Relaxed structures from a DFT study of Pt (Fm-3m); in shear on (111) along [-1-12]

They can include metastable forms, forms that only their symmetry keeps from distorting, and reference structures, such as a clean host or a free molecule. Many lattices were held, and may come from another functional.

The crystal (Pt), relaxed in r2SCAN with its shear strain held at 1.4% and its other strains free:
{"group": "C2/m", "cell": {"a": 4.827, "b": 2.783, "c": 2.769, "beta": 124.71}, "sites": [["Pt", "2a", 0, 0, 0]]}

The crystal (Pt), relaxed in r2SCAN with its shear strain held at 3.5% and its other strains free:
{"group": "C2/m", "cell": {"a": 4.822, "b": 2.775, "c": 2.75, "beta": 123.75}, "sites": [["Pt", "2a", 0, 0, 0]]}

The crystal (Pt), relaxed in r2SCAN with its shear strain held at 7% and its other strains free:
{"group": "C2/m", "cell": {"a": 4.796, "b": 2.758, "c": 2.728, "beta": 121.84}, "sites": [["Pt", "2a", 0, 0, 0]]}

The crystal (Pt), relaxed in r2SCAN with its shear strain held at 10.5% and its other strains free:
{"group": "C2/m", "cell": {"a": 4.766, "b": 2.742, "c": 2.715, "beta": 119.82}, "sites": [["Pt", "2a", 0, 0, 0]]}

The crystal (Pt), relaxed in r2SCAN with its shear strain held at 17.5% and its other strains free:
{"group": "C2/m", "cell": {"a": 4.718, "b": 2.718, "c": 2.697, "beta": 115.82}, "sites": [["Pt", "2a", 0, 0, 0]]}

The crystal (Pt), relaxed in r2SCAN with its shear strain held at 12.25% and its other strains free:
{"group": "C2/m", "cell": {"a": 4.754, "b": 2.735, "c": 2.708, "beta": 118.83}, "sites": [["Pt", "2a", 0, 0, 0]]}

The crystal (Pt), relaxed in r2SCAN with its shear strain held at 15.75% and its other strains free:
{"group": "C2/m", "cell": {"a": 4.731, "b": 2.723, "c": 2.7, "beta": 116.83}, "sites": [["Pt", "2a", 0, 0, 0]]}

The crystal (Pt), relaxed in r2SCAN with its shear strain held at 14% and its other strains free:
{"group": "C2/m", "cell": {"a": 4.743, "b": 2.729, "c": 2.703, "beta": 117.84}, "sites": [["Pt", "2a", 0, 0, 0]]}

The crystal (Pt), relaxed in PBEsol with its shear strain held at 1.4% and its other strains free:
{"group": "C2/m", "cell": {"a": 4.802, "b": 2.767, "c": 2.754, "beta": 124.73}, "sites": [["Pt", "2a", 0, 0, 0]]}

The crystal (Pt), relaxed in PBEsol with its shear strain held at 3.5% and its other strains free:
{"group": "C2/m", "cell": {"a": 4.803, "b": 2.759, "c": 2.733, "beta": 123.84}, "sites": [["Pt", "2a", 0, 0, 0]]}

The crystal (Pt), relaxed in PBEsol with its shear strain held at 7% and its other strains free:
{"group": "C2/m", "cell": {"a": 4.789, "b": 2.744, "c": 2.708, "beta": 122.08}, "sites": [["Pt", "2a", 0, 0, 0]]}

The crystal (Pt), relaxed in PBEsol with its shear strain held at 10.5% and its other strains free:
{"group": "C2/m", "cell": {"a": 4.763, "b": 2.728, "c": 2.692, "beta": 120.11}, "sites": [["Pt", "2a", 0, 0, 0]]}

The crystal (Pt), relaxed in PBEsol with its shear strain held at 14% and its other strains free:
{"group": "C2/m", "cell": {"a": 4.737, "b": 2.714, "c": 2.679, "beta": 118.11}, "sites": [["Pt", "2a", 0, 0, 0]]}

The crystal (Pt), relaxed in PBEsol with its shear strain held at 21% and its other strains free:
{"group": "C2/m", "cell": {"a": 4.687, "b": 2.694, "c": 2.668, "beta": 114.05}, "sites": [["Pt", "2a", 0, 0, 0]]}

The crystal (Pt), relaxed in PBEsol with its shear strain held at 19.25% and its other strains free:
{"group": "C2/m", "cell": {"a": 4.699, "b": 2.699, "c": 2.669, "beta": 115.07}, "sites": [["Pt", "2a", 0, 0, 0]]}

The crystal (Pt), relaxed in PBEsol with its shear strain held at 17.5% and its other strains free:
{"group": "C2/m", "cell": {"a": 4.712, "b": 2.704, "c": 2.671, "beta": 116.09}, "sites": [["Pt", "2a", 0, 0, 0]]}

The crystal (Pt), relaxed in PBEsol with its shear strain held at 15.75% and its other strains free:
{"group": "C2/m", "cell": {"a": 4.724, "b": 2.709, "c": 2.675, "beta": 117.1}, "sites": [["Pt", "2a", 0, 0, 0]]}

The crystal (Pt), relaxed in RPBE with its shear strain held at 1.4% and its other strains free:
{"group": "C2/m", "cell": {"a": 4.893, "b": 2.82, "c": 2.807, "beta": 124.73}, "sites": [["Pt", "2a", 0, 0, 0]]}

The crystal (Pt), relaxed in RPBE with its shear strain held at 3.5% and its other strains free:
{"group": "C2/m", "cell": {"a": 4.892, "b": 2.812, "c": 2.786, "beta": 123.81}, "sites": [["Pt", "2a", 0, 0, 0]]}

The crystal (Pt), relaxed in RPBE with its shear strain held at 7% and its other strains free:
{"group": "C2/m", "cell": {"a": 4.872, "b": 2.796, "c": 2.761, "beta": 121.98}, "sites": [["Pt", "2a", 0, 0, 0]]}

The crystal (Pt), relaxed in RPBE with its shear strain held at 10.5% and its other strains free:
{"group": "C2/m", "cell": {"a": 4.843, "b": 2.78, "c": 2.746, "beta": 119.98}, "sites": [["Pt", "2a", 0, 0, 0]]}

The crystal (Pt), relaxed in RPBE with its shear strain held at 14% and its other strains free:
{"group": "C2/m", "cell": {"a": 4.818, "b": 2.766, "c": 2.735, "beta": 117.98}, "sites": [["Pt", "2a", 0, 0, 0]]}

The crystal (Pt), relaxed in RPBE with its shear strain held at 17.5% and its other strains free:
{"group": "C2/m", "cell": {"a": 4.792, "b": 2.755, "c": 2.728, "beta": 115.95}, "sites": [["Pt", "2a", 0, 0, 0]]}

The crystal (Pt), relaxed in RPBE with its shear strain held at 21% and its other strains free:
{"group": "C2/m", "cell": {"a": 4.768, "b": 2.745, "c": 2.725, "beta": 113.93}, "sites": [["Pt", "2a", 0, 0, 0]]}

The crystal (Pt), relaxed in RPBE with its shear strain held at 19.25% and its other strains free:
{"group": "C2/m", "cell": {"a": 4.78, "b": 2.75, "c": 2.726, "beta": 114.94}, "sites": [["Pt", "2a", 0, 0, 0]]}

The crystal (Pt), relaxed in RPBE with its shear strain held at 16.15% and its other strains free:
{"group": "C2/m", "cell": {"a": 4.802, "b": 2.759, "c": 2.73, "beta": 116.74}, "sites": [["Pt", "2a", 0, 0, 0]]}
